Relaxed surfaces of VCa7Ir16O48 (P1)

Miller indices refer to the conventional cell with roughly a = 10.3 Å, b = 11.1 Å, c = 10.5 Å, alpha = 103.0°, beta = 60.7°, gamma = 117.5°. A slab's termination, or an adsorbate's site, needn't be the most stable one. Unless it was free, the lattice is the bulk crystal's, which may come from another functional.

A (010) slab (14 Ca, 32 Ir, 96 O and 2 V atoms, net moment 4 μB), relaxed in r2SCAN with the first 76 atoms held:
144
Lattice="10.3032 0 0 -5.1455 9.0966 0 0 0 34.2465" pbc="T T F"
Ca 5.149 0.016 12.34
V -0.041 0.177 12.34
Ca 2.583 4.558 12.339
Ca 7.721 4.553 12.34
O 8.647 0.031 13.51
O 0.821 1.454 13.495
O 3.267 0.009 13.624
O 6.127 1.664 13.649
O 0.687 4.537 13.642
O 0.961 7.451 13.638
O -4.254 7.567 13.561
O -1.633 2.913 13.664
O 3.538 2.911 13.666
O 5.833 4.575 13.66
O -1.63 6.203 13.67
O 3.526 6.202 13.655
Ir 2.552 1.502 14.639
Ir 7.765 1.484 14.647
Ir 2.605 7.621 14.633
Ir 0.018 3 14.659
Ir 5.165 3.062 14.695
Ir 0.009 6.049 14.679
Ir 5.16 6.107 14.666
Ir -2.596 7.628 14.657
O 7.069 0.001 15.708
O -0.909 1.612 15.69
O 4.164 1.659 15.686
O 6.786 2.826 15.735
O 1.636 2.877 15.705
O -0.615 4.512 15.737
O 4.503 4.594 15.745
O -3.527 6.237 15.705
O 1.644 6.269 15.705
O -0.975 7.447 15.708
O 4.248 7.5 15.677
O -3.317 9.086 15.697
Ca 5.155 -0.001 17.113
Ca -2.571 4.55 17.074
Ca 2.568 4.566 17.121
Ca 0.01 0.005 17.172
O 8.376 0.041 18.505
O 0.934 1.722 18.53
O 6.1 1.668 18.543
O 3.553 2.907 18.53
O 5.901 4.519 18.531
O 0.665 4.555 18.54
O 3.576 6.222 18.542
O -4.184 7.41 18.535
O 0.941 7.393 18.518
O -1.943 9.068 18.499
O -1.667 2.948 18.567
O -1.645 6.143 18.552
Ir 2.565 1.51 19.556
Ir 7.719 1.551 19.582
Ir -0.031 3.078 19.606
Ir 5.174 3.071 19.581
Ir -0.035 6.038 19.603
Ir 5.182 6.036 19.587
Ir -2.577 7.57 19.575
Ir 2.57 7.608 19.554
O 1.881 0.005 20.592
O 7.053 0.02 20.597
O 4.201 1.657 20.572
O 9.352 1.658 20.59
O 1.613 2.91 20.598
O 4.461 4.558 20.611
O 1.607 6.217 20.597
O -0.942 7.478 20.581
O 4.206 7.454 20.569
O 6.82 3.008 20.687
O -0.867 4.583 20.731
O 6.938 5.946 20.74
Ca 5.158 0.014 21.903
Ca 10.296 0.009 21.904
Ca 2.579 4.568 21.904
V -2.611 4.729 21.904
Ca 5.425 0.03 8.013
O 8.073 0.027 8.727
O 1.128 1.817 8.812
O -4.023 7.352 8.827
O 3.36 0.035 8.868
O 6.149 1.879 8.864
O 0.995 7.276 8.871
O -1.5 2.726 8.981
O 3.598 2.932 8.979
O 0.609 4.55 8.955
O 5.777 4.614 8.975
O -1.562 6.242 8.986
O 3.659 6.419 8.99
Ca 10.228 0.034 9.108
Ir 7.708 1.547 9.978
Ir 2.654 1.559 9.955
Ir 0.072 3.06 9.979
Ir 5.178 3.16 10.015
Ir 0.026 6.005 10.012
Ir 5.232 6.12 9.993
Ir -2.496 7.612 9.963
Ir 2.568 7.599 9.979
O 6.91 0.023 10.887
O 1.735 0.056 10.952
O 4.273 1.673 10.993
O 1.707 2.944 10.993
O -3.442 6.229 11.008
O -0.875 7.483 10.999
O 4.401 7.794 11.004
O -0.733 1.386 11.061
O 6.795 2.884 11.076
O -0.64 4.489 11.092
O 4.528 4.676 11.102
O 1.645 6.257 11.069
O 8.37 0.104 23.142
O 0.979 1.731 23.144
O -1.921 9.038 23.144
O 6.022 1.7 23.224
O 3.482 2.936 23.217
O -1.819 3.248 23.245
O 6.072 4.615 23.244
O -1.802 5.965 23.206
O 3.479 6.212 23.24
O 0.949 7.468 23.159
O 0.788 4.574 23.318
O 6.019 7.492 23.258
Ir 2.558 1.431 24.201
Ir 7.657 1.577 24.244
Ir 2.57 7.704 24.223
Ir 0.021 3.064 24.263
Ir 5.083 3.073 24.258
Ir 0.039 6.092 24.263
Ir 5.094 6.1 24.281
Ir -2.638 7.578 24.267
Ca -2.493 4.589 25.12
O -1.003 1.779 25.204
O -0.986 7.367 25.224
O 7.114 0.074 25.25
O 4.089 1.777 25.254
O 1.587 2.751 25.322
O 1.595 6.389 25.341
O 4.123 7.432 25.289
O -3.141 9.09 25.28
O 6.628 2.797 25.399
O 4.391 4.576 25.364
O 6.622 6.371 25.445
O -0.347 4.572 25.538
Ca 2.338 4.562 26.244

A (010) slab (14 Ca, 32 Ir, 96 O and 2 V atoms, net moment 4 μB), relaxed in r2SCAN with the first 72 atoms held:
144
Lattice="10.3032 0 0 -5.1455 9.0966 0 0 0 32.8193" pbc="T T F"
Ca 5.149 0.016 12.34
V -0.041 0.177 12.34
Ca 2.583 4.558 12.339
Ca 7.721 4.553 12.34
O 8.647 0.031 13.51
O 0.821 1.454 13.495
O 3.267 0.009 13.624
O 6.127 1.664 13.649
O 0.687 4.537 13.642
O 0.961 7.451 13.638
O -4.254 7.567 13.561
O -1.633 2.913 13.664
O 3.538 2.911 13.666
O 5.833 4.575 13.66
O -1.63 6.203 13.67
O 3.526 6.202 13.655
Ir 2.552 1.502 14.639
Ir 7.765 1.484 14.647
Ir 2.605 7.621 14.633
Ir 0.018 3 14.659
Ir 5.165 3.062 14.695
Ir 0.009 6.049 14.679
Ir 5.16 6.107 14.666
Ir -2.596 7.628 14.657
O 7.069 0.001 15.708
O -0.909 1.612 15.69
O 4.164 1.659 15.686
O 6.786 2.826 15.735
O 1.636 2.877 15.705
O -0.615 4.512 15.737
O 4.503 4.594 15.745
O -3.527 6.237 15.705
O 1.644 6.269 15.705
O -0.975 7.447 15.708
O 4.248 7.5 15.677
O -3.317 9.086 15.697
Ca 5.155 -0.001 17.113
Ca -2.571 4.55 17.074
Ca 2.568 4.566 17.121
Ca 0.01 0.005 17.172
O 8.376 0.041 18.505
O 0.934 1.722 18.53
O 6.1 1.668 18.543
O 3.553 2.907 18.53
O 5.901 4.519 18.531
O 0.665 4.555 18.54
O 3.576 6.222 18.542
O -4.184 7.41 18.535
O 0.941 7.393 18.518
O -1.943 9.068 18.499
O -1.667 2.948 18.567
O -1.645 6.143 18.552
Ir 2.565 1.51 19.556
Ir 7.719 1.551 19.582
Ir -0.031 3.078 19.606
Ir 5.174 3.071 19.581
Ir -0.035 6.038 19.603
Ir 5.182 6.036 19.587
Ir -2.577 7.57 19.575
Ir 2.57 7.608 19.554
O 1.881 0.005 20.592
O 7.053 0.02 20.597
O 4.201 1.657 20.572
O 9.352 1.658 20.59
O 1.613 2.91 20.598
O 4.461 4.558 20.611
O 1.607 6.217 20.597
O -0.942 7.478 20.581
O 4.206 7.454 20.569
O 6.82 3.008 20.687
O -0.867 4.583 20.731
O 6.938 5.946 20.74
O 3.603 6.422 8.541
O 8.23 0.019 8.742
O 6.261 1.918 8.734
O 3.662 2.617 8.713
O 0.308 4.586 8.723
O 6.151 7.297 8.746
O 2.92 0.054 8.76
O 1.074 2.016 8.757
O 8.778 2.684 8.755
Ca 2.522 4.503 8.843
O 5.521 4.668 8.758
O -1.539 6.584 8.751
O 1.147 7.234 8.753
Ca 5.152 0.016 8.882
Ca -2.585 4.643 8.867
Ca 0.062 0.117 8.95
Ir 2.565 1.532 9.946
Ir 7.756 1.504 9.924
Ir -0.054 3.08 9.942
Ir 5.151 3.082 9.864
Ir -0.005 6.124 9.884
Ir 5.008 6.184 9.897
Ir 2.714 7.541 9.886
Ir -2.654 7.661 9.952
O 6.789 6.006 10.746
O 1.682 8.996 10.745
O 4.333 1.506 10.833
O 1.749 3.14 10.791
O 6.89 3.055 10.826
O 4.217 4.548 10.794
O -0.917 4.606 10.845
O 1.747 6.009 10.788
O -0.876 7.631 10.85
O -0.786 1.436 11.049
O 1.503 0.078 11.057
O 4.403 7.837 11.057
Ca -0.004 0.028 21.911
Ca 5.145 0.046 21.902
Ca 2.576 4.6 21.915
V -2.602 4.734 22.077
O -1.799 3.247 23.011
O 6.146 4.623 23.019
O -1.804 6.001 23.006
O 3.215 0.044 23.183
O 8.365 0.086 23.169
O 6.043 1.731 23.175
O 0.93 1.782 23.169
O 3.501 2.902 23.163
O 0.704 4.671 23.219
O 3.539 6.336 23.166
O -4.216 7.533 23.24
O 0.936 7.482 23.183
Ir 2.526 1.553 24.243
Ir 7.7 1.62 24.181
Ir 5.123 3.117 24.199
Ir -0.032 3.174 24.192
Ir 5.175 6.132 24.226
Ir -0.031 6.18 24.242
Ir 2.587 7.671 24.244
Ir -2.54 7.637 24.258
O 7.174 0.141 25.219
O -1.036 1.902 25.168
O 4.125 1.899 25.233
O 1.495 2.847 25.238
O 6.775 2.972 25.154
O -0.706 4.647 25.183
O 4.58 4.619 25.179
O -3.491 6.263 25.195
O 2.059 0.042 25.293
O 1.531 6.473 25.276
O 4.171 7.348 25.271
O -0.995 7.395 25.312
